Relaxed structures from a DFT study of the fcc Al(111) / 8 O atoms per nm² / fcc Al(111) junction

They can include metastable forms and reference structures, such as a clean host or a free molecule. Learned potentials proposed many of the starting structures, and made any amorphous part.

The stack (Al89O5), relaxed in r2SCAN under constraints:
94
Lattice="8.4739 0 0 -4.237 7.3387 0 0 0 35" pbc="T T F"
Al 0 1.631 6.5
Al 2.825 1.631 6.5
Al 5.649 1.631 6.5
Al -1.412 4.077 6.5
Al 1.412 4.077 6.5
Al 4.237 4.077 6.5
Al -2.825 6.523 6.5
Al 0 6.523 6.5
Al 2.825 6.523 6.5
Al 1.412 0.815 8.806
Al 4.237 0.815 8.806
Al 7.062 0.815 8.806
Al 0 3.262 8.806
Al 2.825 3.262 8.806
Al 5.649 3.262 8.806
Al -1.412 5.708 8.806
Al 1.412 5.708 8.806
Al 4.237 5.708 8.806
Al -0.001 0.003 11.101
Al 2.825 0.007 11.1
Al 5.652 0 11.097
Al 1.417 2.45 11.096
Al -1.41 2.451 11.087
Al 4.23 2.451 11.09
Al -2.823 4.897 11.09
Al 0.003 4.897 11.092
Al 2.822 4.899 11.101
Al 0.006 1.649 13.404
Al 2.835 1.638 13.402
Al 5.651 1.642 13.374
Al -1.405 4.087 13.373
Al 1.409 4.09 13.407
Al 4.245 4.088 13.383
Al -2.811 6.538 13.399
Al 0.003 6.54 13.401
Al 2.823 6.519 13.431
Al 1.429 0.809 15.729
Al 7.056 0.815 15.697
Al 2.841 3.202 15.725
Al 0.013 3.276 15.742
Al 5.648 3.265 15.677
Al -1.416 5.747 15.75
Al 1.369 5.694 15.744
Al 4.269 5.702 15.705
Al 4.223 0.824 15.758
O 7.043 0.795 17.64
O -0.012 3.118 17.558
O 5.707 3.297 17.601
O 1.534 5.741 17.55
O 4.206 5.66 17.628
Al 2.799 0.035 18.218
Al 4.163 2.413 18.337
Al 1.46 2.43 18.364
Al -2.647 5.009 18.37
Al 1.263 7.3 18.406
Al 0.062 0.003 18.479
Al -1.374 2.464 18.516
Al 2.751 4.809 18.484
Al -0.011 1.601 20.744
Al 2.795 1.583 20.737
Al 5.602 1.594 20.706
Al 1.372 4.034 20.735
Al 4.22 4.041 20.711
Al -1.432 4.085 20.715
Al -2.837 6.499 20.738
Al -0.055 6.479 20.685
Al 2.784 6.49 20.723
Al 1.375 0.775 23.044
Al 4.207 0.771 23.025
Al 7.022 0.785 23.021
Al -0.038 3.22 23.034
Al 2.796 3.223 23.023
Al 5.614 3.224 22.999
Al -1.448 5.674 23.046
Al 1.373 5.671 23.024
Al 4.2 5.667 23.016
Al 1.377 2.409 25.335
Al 4.202 2.409 25.335
Al 7.027 2.409 25.335
Al -0.035 4.855 25.335
Al 2.79 4.855 25.335
Al 5.614 4.855 25.335
Al -1.447 7.301 25.335
Al 1.377 7.301 25.335
Al 4.202 7.301 25.335
Al -0.035 1.593 27.642
Al 2.79 1.593 27.642
Al 5.614 1.593 27.642
Al -1.447 4.039 27.642
Al 1.377 4.039 27.642
Al 4.202 4.039 27.642
Al -2.86 6.486 27.642
Al -0.035 6.486 27.642
Al 2.79 6.486 27.642

The stack (Al89O5), relaxed in r2SCAN under constraints:
94
Lattice="8.4739 0 0 -4.237 7.3387 0 0 0 35" pbc="T T F"
Al 0 1.631 6.5
Al 2.825 1.631 6.5
Al 5.649 1.631 6.5
Al -1.412 4.077 6.5
Al 1.412 4.077 6.5
Al 4.237 4.077 6.5
Al -2.825 6.523 6.5
Al 0 6.523 6.5
Al 2.825 6.523 6.5
Al 1.412 0.815 8.806
Al 4.237 0.815 8.806
Al 7.062 0.815 8.806
Al 0 3.262 8.806
Al 2.825 3.262 8.806
Al 5.649 3.262 8.806
Al -1.412 5.708 8.806
Al 1.412 5.708 8.806
Al 4.237 5.708 8.806
Al 2.815 0.001 11.097
Al 5.645 0.003 11.1
Al 8.466 0.004 11.103
Al 1.403 2.448 11.101
Al 4.231 2.447 11.093
Al -1.417 2.454 11.104
Al -2.824 4.898 11.1
Al -0.01 4.895 11.1
Al 2.816 4.895 11.1
Al 2.82 1.634 13.394
Al 5.647 1.642 13.392
Al -0.007 1.651 13.416
Al -1.415 4.085 13.434
Al 1.402 4.08 13.408
Al 4.234 4.087 13.391
Al -2.822 6.529 13.412
Al -0.01 6.529 13.408
Al 2.812 6.525 13.417
Al 1.392 0.813 15.733
Al 4.219 0.825 15.699
Al 7.061 0.83 15.717
Al 2.82 3.248 15.698
Al 4.243 5.709 15.717
Al -0.029 3.246 15.789
Al 5.672 3.281 15.766
Al -1.443 5.698 15.785
Al 1.341 5.671 15.776
O 4.239 0.818 17.632
O 7.037 0.782 17.649
O 2.827 3.272 17.632
O 4.191 5.708 17.649
O 1.497 5.763 17.599
Al -1.304 2.604 18.258
Al -2.643 4.922 18.28
Al 0.086 0.054 18.475
Al 1.358 2.421 18.469
Al 4.354 2.517 18.487
Al 2.756 4.898 18.546
Al -1.472 7.316 18.47
Al 1.381 7.288 18.544
Al 2.814 1.625 20.748
Al 5.679 1.657 20.748
Al -1.387 4.096 20.689
Al 4.271 4.092 20.749
Al -0.014 1.639 20.783
Al 1.39 4.066 20.759
Al -2.821 6.501 20.778
Al -0.023 6.508 20.76
Al 2.828 6.527 20.777
Al 4.238 0.806 23.045
Al 2.829 3.249 23.043
Al 1.41 0.8 23.07
Al 7.06 0.806 23.072
Al -0.007 3.247 23.078
Al 5.651 3.255 23.055
Al -1.415 5.685 23.077
Al 1.42 5.701 23.07
Al 4.234 5.694 23.068
Al 1.411 2.437 25.379
Al 4.236 2.437 25.379
Al 7.061 2.437 25.379
Al -0.001 4.883 25.379
Al 2.824 4.883 25.379
Al 5.648 4.883 25.379
Al -1.413 7.33 25.379
Al 1.411 7.33 25.379
Al 4.236 7.33 25.379
Al -0.001 1.622 27.685
Al 2.824 1.622 27.685
Al 5.648 1.622 27.685
Al -1.413 4.068 27.685
Al 1.411 4.068 27.685
Al 4.236 4.068 27.685
Al -2.826 6.514 27.685
Al -0.001 6.514 27.685
Al 2.824 6.514 27.685

The stack (Al87O5), relaxed in r2SCAN under constraints:
92
Lattice="8.4739 0 0 -4.237 7.3387 0 0 0 35" pbc="T T F"
Al 0 1.631 6.5
Al 2.825 1.631 6.5
Al 5.649 1.631 6.5
Al -1.412 4.077 6.5
Al 1.412 4.077 6.5
Al 4.237 4.077 6.5
Al -2.825 6.523 6.5
Al 0 6.523 6.5
Al 2.825 6.523 6.5
Al 1.412 0.815 8.806
Al 4.237 0.815 8.806
Al 7.062 0.815 8.806
Al 0 3.262 8.806
Al 2.825 3.262 8.806
Al 5.649 3.262 8.806
Al -1.412 5.708 8.806
Al 1.412 5.708 8.806
Al 4.237 5.708 8.806
Al -0.002 0.003 11.094
Al 2.827 0.003 11.103
Al 5.644 0.001 11.099
Al -1.414 2.452 11.086
Al 1.411 2.452 11.092
Al 4.235 2.453 11.101
Al -0.001 4.899 11.102
Al 2.826 4.891 11.107
Al 5.644 4.892 11.1
Al -0.011 1.629 13.398
Al 2.828 1.627 13.398
Al 5.658 1.634 13.397
Al -1.41 4.083 13.393
Al 1.409 4.08 13.41
Al 4.238 4.086 13.431
Al -2.82 6.525 13.4
Al -0.009 6.525 13.425
Al 2.834 6.534 13.413
Al 1.44 0.803 15.708
Al 4.229 0.79 15.718
Al 2.809 3.229 15.701
Al 5.683 3.248 15.723
Al 0.011 3.26 15.723
Al -1.388 5.736 15.748
Al 1.384 5.74 15.692
Al 4.26 5.742 15.727
Al 7.041 0.793 15.809
O 2.831 3.306 17.524
O 7.212 0.873 17.639
O 5.651 3.248 17.57
O 4.165 5.675 17.558
O 0.029 3.282 17.674
Al 0.277 5.125 18.12
Al -1.349 7.29 18.189
Al 4.237 4.065 18.332
Al 1.569 2.371 18.399
Al -4.178 7.242 18.426
Al 6.99 2.458 18.463
Al 3.042 1.58 20.622
Al -2.639 6.47 20.645
Al 0.199 6.499 20.554
Al 0.18 1.612 20.717
Al 1.595 4.098 20.661
Al 5.81 1.59 20.807
Al -1.247 4.075 20.75
Al 2.977 6.501 20.802
Al 4.409 4.045 20.868
Al 1.588 0.796 22.987
Al 4.383 0.777 23.039
Al 7.236 0.807 23.05
Al 0.177 3.238 23.003
Al 2.962 3.225 23.024
Al -1.235 5.707 23.015
Al 1.55 5.681 23.031
Al 5.831 3.239 23.062
Al 4.411 5.71 23.056
Al -1.246 2.44 25.34
Al 1.579 2.44 25.34
Al 4.403 2.44 25.34
Al -2.658 4.886 25.34
Al 0.166 4.886 25.34
Al 2.991 4.886 25.34
Al -4.071 7.332 25.34
Al -1.246 7.332 25.34
Al 1.579 7.332 25.34
Al 0.166 1.624 27.646
Al 2.991 1.624 27.646
Al 5.816 1.624 27.646
Al -1.246 4.07 27.646
Al 1.579 4.07 27.646
Al 4.403 4.07 27.646
Al -2.658 6.517 27.646
Al 0.166 6.517 27.646
Al 2.991 6.517 27.646

One of the parted halves (Al45O), relaxed in r2SCAN with the first 18 atoms held:
46
Lattice="8.4739 0 0 -4.237 7.3387 0 0 0 35" pbc="T T F"
Al 0 1.631 6.5
Al 2.825 1.631 6.5
Al 5.649 1.631 6.5
Al -1.412 4.077 6.5
Al 1.412 4.077 6.5
Al 4.237 4.077 6.5
Al -2.825 6.523 6.5
Al 0 6.523 6.5
Al 2.825 6.523 6.5
Al 1.412 0.815 8.806
Al 4.237 0.815 8.806
Al 7.062 0.815 8.806
Al 0 3.262 8.806
Al 2.825 3.262 8.806
Al 5.649 3.262 8.806
Al -1.412 5.708 8.806
Al 1.412 5.708 8.806
Al 4.237 5.708 8.806
Al -0.002 0.01 11.127
Al 2.824 0.013 11.136
Al 5.65 0.01 11.127
Al -1.413 2.459 11.126
Al 1.417 2.458 11.135
Al 4.231 2.458 11.135
Al -2.829 4.91 11.133
Al 0.003 4.91 11.133
Al 2.824 4.908 11.13
Al 0.006 1.647 13.427
Al 5.641 1.647 13.427
Al -1.414 4.108 13.425
Al 2.823 1.644 13.458
Al 1.413 4.105 13.46
Al 4.234 4.105 13.46
Al 2.823 6.542 13.462
Al -2.828 6.551 13.459
Al 0.001 6.551 13.459
Al 7.059 0.869 15.75
Al -0.027 3.262 15.727
Al 5.671 3.263 15.728
Al 1.404 0.84 15.842
Al 4.24 0.842 15.843
Al -1.416 5.737 15.82
Al 1.375 5.762 15.843
Al 4.266 5.76 15.843
Al 2.822 3.228 15.858
O 2.82 4.909 16.605

One of the parted halves (Al45O5), relaxed in r2SCAN with the first 18 atoms held:
50
Lattice="8.4739 0 0 -4.237 7.3387 0 0 0 35" pbc="T T F"
Al 0 1.631 6.5
Al 2.825 1.631 6.5
Al 5.649 1.631 6.5
Al -1.412 4.077 6.5
Al 1.412 4.077 6.5
Al 4.237 4.077 6.5
Al -2.825 6.523 6.5
Al 0 6.523 6.5
Al 2.825 6.523 6.5
Al 1.412 0.815 8.806
Al 4.237 0.815 8.806
Al 7.062 0.815 8.806
Al 0 3.262 8.806
Al 2.825 3.262 8.806
Al 5.649 3.262 8.806
Al -1.412 5.708 8.806
Al 1.412 5.708 8.806
Al 4.237 5.708 8.806
Al 2.818 0 11.108
Al 5.662 0.001 11.127
Al 7.062 2.444 11.127
Al 1.407 2.454 11.136
Al 4.236 2.451 11.122
Al 0.002 4.895 11.117
Al 2.822 4.893 11.145
Al 5.646 4.886 11.13
Al 4.236 7.338 11.117
Al 0.007 1.633 13.428
Al 2.822 1.625 13.398
Al 5.652 1.613 13.423
Al -1.418 4.071 13.427
Al -2.825 6.51 13.392
Al 0 6.521 13.395
Al 2.846 6.505 13.446
Al 1.408 4.082 13.451
Al 4.224 4.064 13.463
Al 1.444 0.802 15.714
Al 4.219 0.784 15.701
Al -1.419 5.733 15.704
Al 7.1 0.793 15.772
Al 5.619 3.241 15.785
Al 0.006 3.278 15.777
Al 2.908 3.196 15.88
Al 1.319 5.662 15.872
Al 4.253 5.789 15.869
O 5.656 0.004 16.542
O 7.06 2.438 16.534
O 1.412 2.431 16.563
O -2.804 4.885 16.56
O 2.821 4.888 16.565

One of the parted halves (Al45), relaxed in r2SCAN with the first 18 atoms held:
45
Lattice="8.4739 0 0 -4.237 7.3387 0 0 0 35" pbc="T T F"
Al 1.381 2.427 25.4
Al 4.206 2.427 25.4
Al 7.031 2.427 25.4
Al -0.031 4.873 25.4
Al 2.794 4.873 25.4
Al 5.618 4.873 25.4
Al -1.443 7.32 25.4
Al 1.381 7.32 25.4
Al 4.206 7.32 25.4
Al -0.031 1.612 27.706
Al 2.794 1.612 27.706
Al 5.618 1.612 27.706
Al -1.443 4.058 27.706
Al 1.381 4.058 27.706
Al 4.206 4.058 27.706
Al -2.856 6.504 27.706
Al -0.031 6.504 27.706
Al 2.794 6.504 27.706
Al 1.38 2.422 18.381
Al 4.205 2.423 18.381
Al 7.03 2.424 18.382
Al -0.032 4.869 18.38
Al 2.793 4.869 18.382
Al 5.618 4.869 18.381
Al -1.444 7.316 18.381
Al 1.381 7.316 18.381
Al 4.206 7.315 18.38
Al -0.032 1.6 20.743
Al 2.793 1.6 20.743
Al 5.618 1.6 20.743
Al -1.444 4.046 20.743
Al 1.381 4.046 20.743
Al 4.205 4.047 20.743
Al -2.856 6.493 20.743
Al -0.032 6.492 20.743
Al 2.793 6.493 20.743
Al 1.381 0.79 23.071
Al 4.205 0.79 23.07
Al 7.03 0.79 23.072
Al -0.032 3.237 23.07
Al 2.793 3.237 23.071
Al 5.618 3.237 23.071
Al -1.444 5.683 23.072
Al 1.381 5.683 23.071
Al 4.205 5.683 23.071

One of the parted halves (Al45O5), relaxed in r2SCAN with the first 18 atoms held:
50
Lattice="8.4739 0 0 -4.237 7.3387 0 0 0 35" pbc="T T F"
Al 1.381 2.427 25.4
Al 4.206 2.427 25.4
Al 7.031 2.427 25.4
Al -0.031 4.873 25.4
Al 2.794 4.873 25.4
Al 5.618 4.873 25.4
Al -1.443 7.32 25.4
Al 1.381 7.32 25.4
Al 4.206 7.32 25.4
Al -0.031 1.612 27.706
Al 2.794 1.612 27.706
Al 5.618 1.612 27.706
Al -1.443 4.058 27.706
Al 1.381 4.058 27.706
Al 4.206 4.058 27.706
Al -2.856 6.504 27.706
Al -0.031 6.504 27.706
Al 2.794 6.504 27.706
O 1.377 0.75 17.623
O -0.059 3.258 17.629
O 2.833 3.264 17.63
O 4.206 0.786 17.652
O 1.372 5.689 17.67
Al 5.759 0.063 18.268
Al 1.387 2.419 18.258
Al 4.321 2.477 18.326
Al 2.899 4.942 18.333
Al -0.099 4.902 18.396
Al -1.446 7.25 18.395
Al 7.019 2.454 18.502
Al 4.223 7.287 18.506
Al 5.637 4.876 18.592
Al 2.786 1.61 20.734
Al 1.379 4.05 20.744
Al -0.038 1.611 20.756
Al 5.603 1.59 20.77
Al -1.446 4.041 20.81
Al 4.187 4.041 20.786
Al -2.871 6.506 20.818
Al -0.051 6.497 20.769
Al 2.776 6.493 20.782
Al 1.384 0.796 23.078
Al 4.203 0.789 23.065
Al 7.03 0.794 23.074
Al -0.024 3.232 23.08
Al 2.794 3.232 23.073
Al 5.61 3.233 23.08
Al -1.439 5.681 23.096
Al 1.377 5.678 23.072
Al 4.2 5.679 23.089

One of the parted halves (Al45O), relaxed in r2SCAN with the first 18 atoms held:
46
Lattice="8.4739 0 0 -4.237 7.3387 0 0 0 35" pbc="T T F"
Al 0 1.631 6.5
Al 2.825 1.631 6.5
Al 5.649 1.631 6.5
Al -1.412 4.077 6.5
Al 1.412 4.077 6.5
Al 4.237 4.077 6.5
Al -2.825 6.523 6.5
Al 0 6.523 6.5
Al 2.825 6.523 6.5
Al 1.412 0.815 8.806
Al 4.237 0.815 8.806
Al 7.062 0.815 8.806
Al 0 3.262 8.806
Al 2.825 3.262 8.806
Al 5.649 3.262 8.806
Al -1.412 5.708 8.806
Al 1.412 5.708 8.806
Al 4.237 5.708 8.806
Al -0.005 0.012 11.135
Al 2.824 0.012 11.126
Al 5.655 0.012 11.136
Al -1.412 2.461 11.132
Al 1.408 2.464 11.133
Al 4.241 2.464 11.133
Al -2.824 4.902 11.127
Al -0.001 4.902 11.127
Al 2.824 4.906 11.137
Al 2.824 1.663 13.424
Al -2.832 6.539 13.427
Al 0.007 6.539 13.427
Al -0.003 1.659 13.462
Al 5.651 1.658 13.462
Al -1.413 4.096 13.465
Al 1.41 4.105 13.461
Al 4.24 4.105 13.461
Al 2.825 6.536 13.461
Al 1.437 0.817 15.728
Al 4.211 0.817 15.728
Al 0.032 3.315 15.846
Al 2.823 3.29 15.823
Al 5.616 3.314 15.846
Al 1.406 5.734 15.845
Al 4.243 5.734 15.844
Al -1.412 5.763 15.751
Al 7.061 0.782 15.861
O -1.413 2.462 16.609

One of the parted halves (Al45O4), relaxed in r2SCAN with the first 18 atoms held:
49
Lattice="8.4739 0 0 -4.237 7.3387 0 0 0 35" pbc="T T F"
Al 1.381 2.427 25.4
Al 4.206 2.427 25.4
Al 7.031 2.427 25.4
Al -0.031 4.873 25.4
Al 2.794 4.873 25.4
Al 5.618 4.873 25.4
Al -1.443 7.32 25.4
Al 1.381 7.32 25.4
Al 4.206 7.32 25.4
Al -0.031 1.612 27.706
Al 2.794 1.612 27.706
Al 5.618 1.612 27.706
Al -1.443 4.058 27.706
Al 1.381 4.058 27.706
Al 4.206 4.058 27.706
Al -2.856 6.504 27.706
Al -0.031 6.504 27.706
Al 2.794 6.504 27.706
O 1.374 0.722 17.609
O 4.22 0.778 17.63
O -0.065 3.254 17.635
O 2.843 3.263 17.61
Al 1.394 2.404 18.232
Al 4.327 2.461 18.315
Al -1.426 7.171 18.302
Al 1.438 7.252 18.349
Al 2.836 4.915 18.421
Al 4.184 7.237 18.435
Al 7.022 2.425 18.516
Al -0.043 4.878 18.492
Al 5.628 4.859 18.609
Al -0.021 1.591 20.746
Al 2.785 1.603 20.709
Al 5.606 1.593 20.783
Al -1.427 4.04 20.814
Al 1.397 4.05 20.752
Al 4.2 4.041 20.806
Al -2.85 6.5 20.804
Al -0.033 6.506 20.789
Al 2.788 6.493 20.798
Al 1.382 0.787 23.078
Al 4.199 0.784 23.075
Al 7.038 0.788 23.079
Al -0.021 3.223 23.071
Al 2.789 3.224 23.075
Al 5.615 3.226 23.081
Al -1.439 5.679 23.095
Al 1.379 5.676 23.081
Al 4.206 5.678 23.095

One of the parted halves (Al45O2), relaxed in r2SCAN with the first 18 atoms held:
47
Lattice="8.4739 0 0 -4.237 7.3387 0 0 0 35" pbc="T T F"
Al 0 1.631 6.5
Al 2.825 1.631 6.5
Al 5.649 1.631 6.5
Al -1.412 4.077 6.5
Al 1.412 4.077 6.5
Al 4.237 4.077 6.5
Al -2.825 6.523 6.5
Al 0 6.523 6.5
Al 2.825 6.523 6.5
Al 1.412 0.815 8.806
Al 4.237 0.815 8.806
Al 7.062 0.815 8.806
Al 0 3.262 8.806
Al 2.825 3.262 8.806
Al 5.649 3.262 8.806
Al -1.412 5.708 8.806
Al 1.412 5.708 8.806
Al 4.237 5.708 8.806
Al 0.003 0.013 11.113
Al 2.834 0.009 11.129
Al 5.645 0.013 11.133
Al -1.42 2.465 11.133
Al 1.417 2.46 11.121
Al 4.244 2.458 11.132
Al -2.822 4.906 11.132
Al -0.004 4.908 11.132
Al 2.832 4.906 11.121
Al -0.001 1.648 13.397
Al 2.84 1.655 13.422
Al 1.411 4.105 13.414
Al -2.819 6.532 13.424
Al 2.819 6.549 13.415
Al 5.657 1.649 13.468
Al -1.411 4.094 13.469
Al 4.229 4.103 13.469
Al 0.005 6.54 13.455
Al 1.406 0.837 15.661
Al 0.063 3.264 15.738
Al 7.117 0.793 15.754
Al 2.802 3.277 15.762
Al 1.455 5.721 15.84
Al -1.359 5.765 15.85
Al 4.233 5.767 15.772
Al 4.246 0.764 15.862
Al 5.764 3.217 15.938
O 4.235 2.455 16.583
O -2.819 4.919 16.585

One of the parted halves (Al45O3), relaxed in r2SCAN with the first 18 atoms held:
48
Lattice="8.4739 0 0 -4.237 7.3387 0 0 0 35" pbc="T T F"
Al 1.381 2.427 25.4
Al 4.206 2.427 25.4
Al 7.031 2.427 25.4
Al -0.031 4.873 25.4
Al 2.794 4.873 25.4
Al 5.618 4.873 25.4
Al -1.443 7.32 25.4
Al 1.381 7.32 25.4
Al 4.206 7.32 25.4
Al -0.031 1.612 27.706
Al 2.794 1.612 27.706
Al 5.618 1.612 27.706
Al -1.443 4.058 27.706
Al 1.381 4.058 27.706
Al 4.206 4.058 27.706
Al -2.856 6.504 27.706
Al -0.031 6.504 27.706
Al 2.794 6.504 27.706
O 7.029 0.715 17.603
O 0.024 3.259 17.606
O 5.562 3.259 17.606
Al 7.03 2.409 18.199
Al 1.442 2.407 18.434
Al 4.144 2.407 18.434
Al 0.006 4.92 18.41
Al 5.579 4.921 18.41
Al 1.35 7.237 18.422
Al 4.233 7.237 18.423
Al -1.445 7.287 18.355
Al 2.792 4.863 18.619
Al -0.026 1.591 20.719
Al 5.614 1.59 20.72
Al -1.444 4.052 20.72
Al 2.794 1.585 20.795
Al 1.366 4.034 20.805
Al 4.221 4.034 20.805
Al -2.849 6.489 20.801
Al -0.037 6.489 20.801
Al 2.794 6.505 20.809
Al 1.373 0.784 23.086
Al 4.216 0.784 23.086
Al 7.031 0.791 23.074
Al -0.039 3.222 23.075
Al 2.794 3.227 23.079
Al 5.628 3.222 23.075
Al -1.443 5.674 23.083
Al 1.376 5.676 23.092
Al 4.212 5.677 23.093
